Relaxed structures: Mg2C

In Mg2C, one Mg atom in 32 was replaced by Ge or Se. All runs used one cell of 48 atoms, in which the atoms and the lattice relaxed.

Mg2C (Fm-3m), relaxed in LDA (VASP):
{"group": "Fm-3m", "cell": {"a": 5.366}, "sites": [["C", "4a", 0, 0, 0], ["Mg", "8c", 0.25, 0.25, 0.25]]}

Mg2C (Fm-3m), relaxed in optPBE-vdW (VASP):
{"group": "Fm-3m", "cell": {"a": 5.453}, "sites": [["C", "4a", 0, 0, 0], ["Mg", "8c", 0.25, 0.25, 0.25]]}

Mg2C (Fm-3m), relaxed in HISS (our DFT code):
{"group": "Fm-3m", "cell": {"a": 5.39}, "sites": [["C", "4a", 0, 0, 0], ["Mg", "8c", 0.25, 0.25, 0.25]]}

Ge substituting for Mg in Mg2C (Fm-3m), 1 in 32, spin-polarized, relaxed in r2SCAN (our DFT code):
{"group": "I-43m", "cell": {"a": 10.829}, "sites": [["C", "8c", 0.1166, 0.1166, 0.8834], ["C", "24g", 0.1252, 0.3737, 0.6263], ["Ge", "2a", 0, 0, 0], ["Mg", "6b", 0, 0, 0.5], ["Mg", "8c", 0.2483, 0.2483, 0.7517], ["Mg", "12d", 0, 0.25, 0.5], ["Mg", "12e", 0, 0, 0.2515], ["Mg", "24g", 0.0044, 0.2512, 0.2512]]}

Ge substituting for Mg in Mg2C (Fm-3m), 1 in 32, spin-polarized, relaxed in PBEsol (our DFT code):
{"group": "I-43m", "cell": {"a": 10.831}, "sites": [["C", "8c", 0.116, 0.116, 0.884], ["C", "24g", 0.125, 0.3736, 0.6264], ["Ge", "2a", 0, 0, 0], ["Mg", "6b", 0, 0, 0.5], ["Mg", "8c", 0.2476, 0.2476, 0.7524], ["Mg", "12d", 0, 0.25, 0.5], ["Mg", "12e", 0, 0, 0.2518], ["Mg", "24g", 0.0049, 0.251, 0.251]]}

Ge substituting for Mg in Mg2C (Fm-3m), 1 in 32, spin-polarized, relaxed in LDA (VASP):
{"group": "I-43m", "cell": {"a": 10.716}, "sites": [["C", "8c", 0.1164, 0.1164, 0.8836], ["C", "24g", 0.125, 0.3737, 0.6263], ["Ge", "2a", 0, 0, 0], ["Mg", "6b", 0, 0, 0.5], ["Mg", "8c", 0.2479, 0.2479, 0.7521], ["Mg", "12d", 0, 0.25, 0.5], ["Mg", "12e", 0, 0, 0.2521], ["Mg", "24g", 0.0045, 0.251, 0.251]]}

Ge substituting for Mg in Mg2C (Fm-3m), 1 in 32, spin-polarized, relaxed in optPBE-vdW (VASP) (doubtful):
{"group": "I-43m", "cell": {"a": 10.943}, "sites": [["C", "8c", 0.1316, 0.1316, 0.8684], ["C", "24g", 0.1235, 0.1235, 0.3737], ["Ge", "2a", 0, 0, 0], ["Mg", "6b", 0, 0, 0.5], ["Mg", "8c", 0.2429, 0.2429, 0.2429], ["Mg", "12d", 0, 0.25, 0.5], ["Mg", "12e", 0, 0, 0.2492], ["Mg", "24g", 0.0059, 0.2514, 0.7486]]}

Ge substituting for Mg in Mg2C (Fm-3m), 1 in 32, spin-polarized, relaxed in r2SCAN+rVV10 (our DFT code):
{"group": "I-43m", "cell": {"a": 10.812}, "sites": [["C", "8c", 0.1165, 0.1165, 0.8835], ["C", "24g", 0.1252, 0.3737, 0.6263], ["Ge", "2a", 0, 0, 0], ["Mg", "6b", 0, 0, 0.5], ["Mg", "8c", 0.2481, 0.2481, 0.7519], ["Mg", "12d", 0, 0.25, 0.5], ["Mg", "12e", 0, 0, 0.2516], ["Mg", "24g", 0.0045, 0.2511, 0.2511]]}

Ge substituting for Mg in Mg2C (Fm-3m), 1 in 32, spin-polarized, relaxed in HISS (our DFT code):
{"group": "I-43m", "cell": {"a": 10.763}, "sites": [["C", "8c", 0.1151, 0.1151, 0.8849], ["C", "24g", 0.1251, 0.3736, 0.6264], ["Ge", "2a", 0, 0, 0], ["Mg", "6b", 0, 0, 0.5], ["Mg", "8c", 0.2482, 0.2482, 0.7518], ["Mg", "12d", 0, 0.25, 0.5], ["Mg", "12e", 0, 0, 0.2521], ["Mg", "24g", 0.0047, 0.251, 0.251]]}
